Relaxed structures: Fd-3m LuIr2(111) on P42/mnm MgF2(101)

2 cells of LuIr2(111) on 2 of MgF2(101), with [10-1] along [10-1]; the film is strained by +4.6% and +0.8% in the plane and −1.7% along its normal. The learned potential PET-MAD placed the film on the substrate, for up to three pairs of terminations. DFT then relaxed up to 6 Å on each side of the interface, with the rest of the substrate held and the rest of the film rigid, and the same atoms of each slab alone.

The interface (64 F, 24 Ir, 12 Lu and 32 Mg atoms), relaxed in r2SCAN+rVV10:
132
Lattice="0 5.495 0 -9.1727 0 0 0 0 46.08" pbc="T T F"
F -8.264 2.258 6.659
F -3.678 2.258 6.659
F -7.792 5.004 6.657
F -3.205 5.004 6.657
Mg -9.043 0.723 7.446
Mg -4.457 0.723 7.446
Mg -7.01 3.471 7.445
Mg -2.424 3.471 7.445
F -5.986 1.837 8.112
F -1.399 1.837 8.112
F -5.483 4.585 8.113
F -0.896 4.585 8.113
F -8.271 0.598 9.236
F -3.684 0.598 9.236
F -7.782 3.345 9.236
F -3.196 3.345 9.236
Mg -6.859 1.75 9.946
Mg -2.273 1.75 9.946
Mg -4.607 4.497 9.946
Mg -0.021 4.497 9.946
F -5.982 0.156 10.711
F -1.395 0.156 10.711
F -5.484 2.903 10.711
F -0.897 2.903 10.711
F -7.784 1.682 11.721
F -3.198 1.682 11.721
F -8.268 4.429 11.721
F -3.682 4.429 11.721
Mg -6.88 0.093 12.486
Mg -2.293 0.093 12.486
Mg -4.586 2.84 12.486
Mg 0 2.84 12.486
F -5.491 1.252 13.251
F -0.905 1.252 13.251
F -5.975 3.999 13.251
F -1.388 3.999 13.251
F -7.784 0.015 14.247
F -3.198 0.015 14.247
F -8.268 2.762 14.247
F -3.682 2.762 14.247
Mg -4.586 1.173 15.012
Mg 0 1.173 15.012
Mg -6.88 3.921 15.012
Mg -2.293 3.921 15.012
F -5.975 2.332 15.777
F -1.388 2.332 15.777
F -5.491 5.08 15.777
F -0.905 5.08 15.777
F -8.268 1.095 16.773
F -3.682 1.095 16.773
F -7.784 3.842 16.773
F -3.198 3.842 16.773
Mg -6.88 2.254 17.538
Mg -2.293 2.254 17.538
Mg -4.586 5.001 17.538
Mg 0 5.001 17.538
F -5.975 0.665 18.303
F -1.388 0.665 18.303
F -5.491 3.413 18.303
F -0.905 3.413 18.303
F -7.784 2.175 19.3
F -3.198 2.175 19.3
F -8.268 4.923 19.3
F -3.682 4.923 19.3
Mg -6.88 0.587 20.064
Mg -2.293 0.587 20.064
Mg -4.586 3.334 20.064
Mg 0 3.334 20.064
F -5.509 1.761 20.813
F -1.368 4.512 20.817
F -0.876 1.723 20.851
F -5.999 4.472 20.85
F -3.204 0.543 21.826
F -3.675 3.287 21.824
F -7.782 0.482 21.872
F -8.27 3.239 21.866
Mg -2.24 4.474 22.55
Mg -4.654 1.728 22.558
Mg -9.108 1.638 22.682
Mg -6.928 4.37 22.693
F -5.514 0.092 23.255
F -1.36 2.847 23.251
F -0.888 0.092 23.479
F -5.986 2.84 23.472
F -3.673 1.562 24.276
F -3.21 4.314 24.269
F -8.265 1.604 24.571
F -7.798 4.348 24.579
Mg -2.32 2.719 24.888
Mg -4.571 5.462 24.903
Mg -0.017 5.494 25.426
Mg -6.936 2.748 25.59
F -5.809 1.126 25.834
F -1.084 3.878 25.825
F -1.416 1.346 25.87
F -5.474 4.087 25.88
Lu -1.093 2.636 27.658
Lu -5.812 5.385 27.662
Ir -8.046 1.295 28.833
Ir -8.008 3.991 28.828
Ir -3.462 1.159 28.942
Ir -3.407 3.967 28.931
Ir -1.205 5.363 29.041
Ir -5.789 2.627 29.055
Lu -1.09 2.61 30.665
Lu -5.65 5.354 30.67
Ir -4.1 2.6 31
Ir -8.653 5.37 30.955
Lu -7.148 2.61 31.54
Lu -2.552 5.351 31.556
Ir -4.843 1.228 33.112
Ir -0.257 1.231 33.117
Ir -2.549 2.599 33.109
Ir -4.843 3.978 33.117
Ir -0.257 3.975 33.112
Ir -7.135 5.346 33.109
Lu -7.131 2.599 34.742
Lu -2.545 5.346 34.742
Ir -0.99 2.609 35.228
Ir -5.576 5.356 35.228
Lu -4.04 2.598 35.709
Lu -8.627 5.345 35.709
Ir -1.75 1.208 37.299
Ir -6.324 1.251 37.314
Ir -6.337 3.955 37.299
Ir -1.737 3.998 37.314
Ir -8.63 2.589 37.357
Ir -4.043 5.337 37.357
Lu -4.027 2.599 38.859
Lu -8.614 5.346 38.859
Ir -7.041 2.603 39.375
Ir -2.454 5.35 39.375

The strained slab of Fd-3m LuIr2(111) alone (24 Ir and 12 Lu atoms), relaxed in r2SCAN+rVV10:
36
Lattice="0 5.495 0 -9.1727 0 0 0 0 25.6" pbc="T T F"
Lu -1.046 2.635 6.968
Lu -5.633 5.382 6.968
Ir -7.917 1.299 8.25
Ir -5.667 2.638 8.229
Ir -3.33 4.047 8.25
Ir -1.08 5.385 8.229
Ir -3.335 1.228 8.252
Ir -7.922 3.975 8.252
Lu -1.042 2.639 9.956
Lu -5.628 5.387 9.956
Ir -4.083 2.645 10.285
Ir -8.67 5.393 10.285
Lu -7.119 2.639 10.831
Lu -2.532 5.386 10.831
Ir -4.85 1.262 12.411
Ir -0.263 1.265 12.416
Ir -2.556 2.633 12.408
Ir -4.85 4.013 12.416
Ir -0.263 4.01 12.411
Ir -7.142 5.38 12.408
Lu -7.138 2.633 14.04
Lu -2.552 5.38 14.04
Ir -0.997 2.643 14.527
Ir -5.583 5.391 14.527
Lu -4.047 2.632 15.007
Lu -8.633 5.38 15.007
Ir -1.757 1.242 16.598
Ir -6.33 1.285 16.613
Ir -6.344 3.99 16.598
Ir -1.744 4.033 16.613
Ir -8.636 2.624 16.656
Ir -4.05 5.371 16.656
Lu -4.034 2.633 18.157
Lu -8.62 5.381 18.157
Ir -7.048 2.637 18.673
Ir -2.461 5.385 18.673

The interface (64 F, 24 Ir, 12 Lu and 32 Mg atoms), relaxed in r2SCAN+rVV10:
132
Lattice="0 5.495 0 -9.1727 0 0 0 0 44.8" pbc="T T F"
F -8.264 2.258 6.528
F -3.678 2.258 6.528
F -7.792 5.004 6.526
F -3.205 5.004 6.526
Mg -9.043 0.723 7.315
Mg -4.457 0.723 7.315
Mg -7.01 3.471 7.314
Mg -2.424 3.471 7.314
F -5.986 1.837 7.981
F -1.399 1.837 7.981
F -5.483 4.585 7.983
F -0.896 4.585 7.983
F -8.271 0.598 9.105
F -3.684 0.598 9.105
F -7.782 3.345 9.105
F -3.196 3.345 9.105
Mg -6.859 1.75 9.815
Mg -2.273 1.75 9.815
Mg -4.607 4.497 9.816
Mg -0.021 4.497 9.816
F -5.982 0.156 10.58
F -1.395 0.156 10.58
F -5.484 2.903 10.58
F -0.897 2.903 10.58
F -7.784 1.682 11.591
F -3.198 1.682 11.591
F -8.268 4.429 11.591
F -3.682 4.429 11.591
Mg -6.88 0.093 12.355
Mg -2.293 0.093 12.355
Mg -4.586 2.84 12.355
Mg 0 2.84 12.355
F -5.491 1.252 13.12
F -0.905 1.252 13.12
F -5.975 3.999 13.12
F -1.388 3.999 13.12
F -7.784 0.015 14.117
F -3.198 0.015 14.117
F -8.268 2.762 14.117
F -3.682 2.762 14.117
Mg -4.586 1.173 14.881
Mg 0 1.173 14.881
Mg -6.88 3.921 14.881
Mg -2.293 3.921 14.881
F -5.975 2.332 15.646
F -1.388 2.332 15.646
F -5.491 5.08 15.646
F -0.905 5.08 15.646
F -8.268 1.095 16.643
F -3.682 1.095 16.643
F -7.784 3.842 16.643
F -3.198 3.842 16.643
Mg -6.88 2.254 17.407
Mg -2.293 2.254 17.407
Mg -4.586 5.001 17.407
Mg 0 5.001 17.407
F -5.975 0.665 18.172
F -1.388 0.665 18.172
F -5.491 3.413 18.172
F -0.905 3.413 18.172
F -7.784 2.175 19.169
F -3.198 2.175 19.169
F -8.268 4.923 19.169
F -3.682 4.923 19.169
Mg -6.88 0.587 19.934
Mg -2.293 0.587 19.934
Mg -4.586 3.334 19.934
Mg 0 3.334 19.934
F -5.501 1.755 20.68
F -0.917 1.756 20.749
F -5.946 4.506 20.717
F -1.395 4.483 20.705
F -7.765 0.504 21.708
F -3.222 0.487 21.694
F -3.678 3.245 21.711
F -8.248 3.259 21.69
Mg -4.624 1.658 22.434
Mg -9.133 1.691 22.524
Mg -6.838 4.402 22.485
Mg -2.295 4.396 22.485
F -0.899 0.078 23.197
F -5.487 0.101 23.3
F -5.994 2.786 23.255
F -1.307 2.895 23.392
F -3.658 1.693 24.14
F -8.131 1.413 24.245
F -7.852 4.187 24.178
F -3.113 4.455 24.299
Mg -0.026 5.273 24.915
Mg -4.481 0.198 25.053
Mg -6.925 2.721 25.12
Mg -2.41 2.746 25.16
F -5.317 3.958 25.503
F -1.041 1.296 25.589
F -6.05 1.116 25.98
F -1.226 4.102 26.126
Lu -0.401 1.618 27.575
Lu -4.937 3.809 27.561
Ir -3.369 1.456 27.764
Ir -7.808 3.813 27.756
Lu -6.431 1.133 28.226
Lu -1.874 4.282 28.355
Ir -8.706 0.015 29.782
Ir -4.115 5.357 29.876
Ir -1.922 1.335 29.963
Ir -4.224 2.542 29.998
Ir -8.816 2.844 29.989
Ir -6.505 4.041 29.988
Lu -6.474 1.274 31.549
Lu -1.879 4.045 31.591
Ir -0.302 1.285 31.969
Ir -4.905 4.051 31.993
Lu -3.357 1.283 32.532
Lu -7.943 4.031 32.532
Ir -7.938 1.279 34.127
Ir -1.042 2.644 34.129
Ir -5.619 2.662 34.121
Ir -3.352 4.026 34.127
Ir -5.628 5.392 34.129
Ir -1.033 5.409 34.121
Lu -3.307 1.273 35.761
Lu -7.893 4.021 35.761
Ir -6.38 1.297 36.179
Ir -1.794 4.044 36.179
Lu -0.219 1.27 37.064
Lu -4.805 4.017 37.064
Ir -4.796 1.265 38.212
Ir -2.528 2.585 38.189
Ir -7.119 2.706 38.213
Ir -0.21 4.012 38.212
Ir -7.114 5.332 38.189
Ir -2.532 5.454 38.213

The strained slab of Fd-3m LuIr2(111) alone (24 Ir and 12 Lu atoms), relaxed in r2SCAN+rVV10:
36
Lattice="0 5.495 0 -9.1727 0 0 0 0 24" pbc="T T F"
Lu -0.343 1.235 6.649
Lu -4.929 3.983 6.649
Ir -3.399 1.28 6.904
Ir -7.988 4.019 6.904
Lu -6.391 1.231 7.698
Lu -1.805 3.975 7.697
Ir -1.845 1.244 9.064
Ir -8.671 2.635 9.074
Ir -4.102 2.578 9.098
Ir -6.432 3.993 9.063
Ir -8.686 5.329 9.095
Ir -4.082 5.379 9.071
Lu -6.413 1.249 10.819
Lu -1.827 3.996 10.818
Ir -0.288 1.259 11.137
Ir -4.876 4.009 11.137
Lu -3.328 1.248 11.703
Lu -7.914 3.996 11.703
Ir -7.909 1.244 13.297
Ir -5.59 2.627 13.291
Ir -1.012 2.61 13.299
Ir -3.323 3.991 13.297
Ir -5.599 5.357 13.299
Ir -1.004 5.374 13.291
Lu -3.278 1.238 14.931
Lu -7.864 3.986 14.931
Ir -6.351 1.262 15.349
Ir -1.765 4.01 15.349
Lu -0.19 1.235 16.234
Lu -4.776 3.983 16.234
Ir -4.767 1.23 17.382
Ir -2.498 2.55 17.359
Ir -7.089 2.672 17.383
Ir -0.18 3.978 17.382
Ir -7.085 5.298 17.359
Ir -2.503 5.419 17.383

The interface (64 F, 24 Ir, 12 Lu and 32 Mg atoms), relaxed in r2SCAN+rVV10:
132
Lattice="0 5.495 0 -9.1727 0 0 0 0 46.08" pbc="T T F"
F -8.264 2.258 6.984
F -3.678 2.258 6.984
F -7.792 5.004 6.982
F -3.205 5.004 6.982
Mg -9.043 0.723 7.771
Mg -4.457 0.723 7.771
Mg -7.01 3.471 7.77
Mg -2.424 3.471 7.77
F -5.986 1.837 8.437
F -1.399 1.837 8.437
F -5.483 4.585 8.438
F -0.896 4.585 8.438
F -8.271 0.598 9.561
F -3.684 0.598 9.561
F -7.782 3.345 9.561
F -3.196 3.345 9.561
Mg -6.859 1.75 10.271
Mg -2.273 1.75 10.271
Mg -4.607 4.497 10.271
Mg -0.021 4.497 10.271
F -5.982 0.156 11.036
F -1.395 0.156 11.036
F -5.484 2.903 11.036
F -0.897 2.903 11.036
F -7.784 1.682 12.046
F -3.198 1.682 12.046
F -8.268 4.429 12.046
F -3.682 4.429 12.046
Mg -6.88 0.093 12.811
Mg -2.293 0.093 12.811
Mg -4.586 2.84 12.811
Mg 0 2.84 12.811
F -5.491 1.252 13.575
F -0.905 1.252 13.575
F -5.975 3.999 13.575
F -1.388 3.999 13.575
F -7.784 0.015 14.572
F -3.198 0.015 14.572
F -8.268 2.762 14.572
F -3.682 2.762 14.572
Mg -4.586 1.173 15.337
Mg 0 1.173 15.337
Mg -6.88 3.921 15.337
Mg -2.293 3.921 15.337
F -5.975 2.332 16.102
F -1.388 2.332 16.102
F -5.491 5.08 16.102
F -0.905 5.08 16.102
F -8.268 1.095 17.098
F -3.682 1.095 17.098
F -7.784 3.842 17.098
F -3.198 3.842 17.098
Mg -6.88 2.254 17.863
Mg -2.293 2.254 17.863
Mg -4.586 5.001 17.863
Mg 0 5.001 17.863
F -5.975 0.665 18.628
F -1.388 0.665 18.628
F -5.491 3.413 18.628
F -0.905 3.413 18.628
F -7.784 2.175 19.625
F -3.198 2.175 19.625
F -8.268 4.923 19.625
F -3.682 4.923 19.625
Mg -6.88 0.587 20.389
Mg -2.293 0.587 20.389
Mg -4.586 3.334 20.389
Mg 0 3.334 20.389
F -5.471 1.732 21.146
F -1.405 4.481 21.148
F -0.896 1.737 21.16
F -5.985 4.483 21.157
F -7.766 0.524 22.171
F -3.179 0.528 22.172
F -8.286 3.271 22.17
F -3.696 3.277 22.172
Mg -9.171 1.668 22.939
Mg -4.579 1.673 22.925
Mg -6.881 4.416 22.938
Mg -2.295 4.42 22.928
F -6.016 2.785 23.64
F -0.868 0.043 23.651
F -5.462 0.07 23.673
F -1.406 2.822 23.682
F -8.279 1.54 24.742
F -3.696 1.658 24.737
F -7.781 4.289 24.735
F -3.163 4.404 24.75
Mg -6.846 2.652 25.435
Mg -0.036 5.403 25.448
Mg -4.604 0.039 25.464
Mg -2.255 2.786 25.478
F -5.511 3.922 26.021
F -1.397 1.158 26.056
F -5.927 1.182 26.209
F -0.913 3.914 26.235
Ir -0.834 1.238 28.237
Ir -5.419 3.989 28.244
Ir -3.21 2.53 28.503
Ir -7.785 2.704 28.49
Ir -7.782 5.286 28.466
Ir -3.213 5.454 28.482
Lu -5.579 1.244 29.515
Lu -0.974 3.993 29.46
Ir -8.713 1.21 30.421
Ir -4.163 4.027 30.432
Lu -2.442 1.253 30.856
Lu -7.057 3.983 30.855
Ir -7.073 1.255 32.509
Ir -4.739 2.56 32.451
Ir -0.163 2.67 32.452
Ir -2.486 3.989 32.504
Ir -0.153 5.3 32.456
Ir -4.738 5.436 32.459
Lu -2.523 1.246 34.063
Lu -7.109 3.994 34.063
Ir -5.548 1.251 34.595
Ir -0.961 3.999 34.595
Lu -8.606 1.246 34.989
Lu -4.02 3.993 34.989
Ir -3.989 1.245 36.693
Ir -6.318 2.645 36.678
Ir -1.731 2.592 36.674
Ir -8.575 3.992 36.693
Ir -6.317 5.339 36.674
Ir -1.732 5.393 36.678
Lu -8.62 1.245 38.115
Lu -4.033 3.992 38.115
Ir -2.457 1.24 38.878
Ir -7.043 3.988 38.878
Lu -5.508 1.244 39.141
Lu -0.921 3.991 39.141

The strained slab of Fd-3m LuIr2(111) alone (24 Ir and 12 Lu atoms), relaxed in r2SCAN+rVV10:
36
Lattice="0 5.495 0 -9.1727 0 0 0 0 24" pbc="T T F"
Ir -0.947 1.261 6.597
Ir -7.83 2.691 6.648
Ir -5.534 4.008 6.597
Ir -3.244 5.439 6.648
Ir -3.243 2.577 6.654
Ir -7.83 5.325 6.654
Lu -5.572 1.262 7.763
Lu -0.986 4.01 7.763
Ir -8.596 1.271 8.669
Ir -4.009 4.019 8.669
Lu -2.474 1.262 9.064
Lu -7.06 4.009 9.064
Ir -7.023 1.257 10.697
Ir -4.761 2.592 10.673
Ir -0.176 2.68 10.677
Ir -2.437 4.005 10.697
Ir -0.175 5.34 10.673
Ir -4.762 5.428 10.677
Lu -2.471 1.266 12.298
Lu -7.058 4.014 12.298
Ir -5.496 1.271 12.83
Ir -0.91 4.019 12.83
Lu -8.555 1.266 13.223
Lu -3.968 4.013 13.223
Ir -3.937 1.264 14.928
Ir -1.68 2.612 14.909
Ir -6.267 2.665 14.913
Ir -8.523 4.012 14.928
Ir -6.266 5.359 14.909
Ir -1.681 5.413 14.913
Lu -8.568 1.265 16.35
Lu -3.982 4.012 16.35
Ir -2.405 1.26 17.113
Ir -6.991 4.008 17.113
Lu -5.456 1.264 17.376
Lu -0.87 4.011 17.376
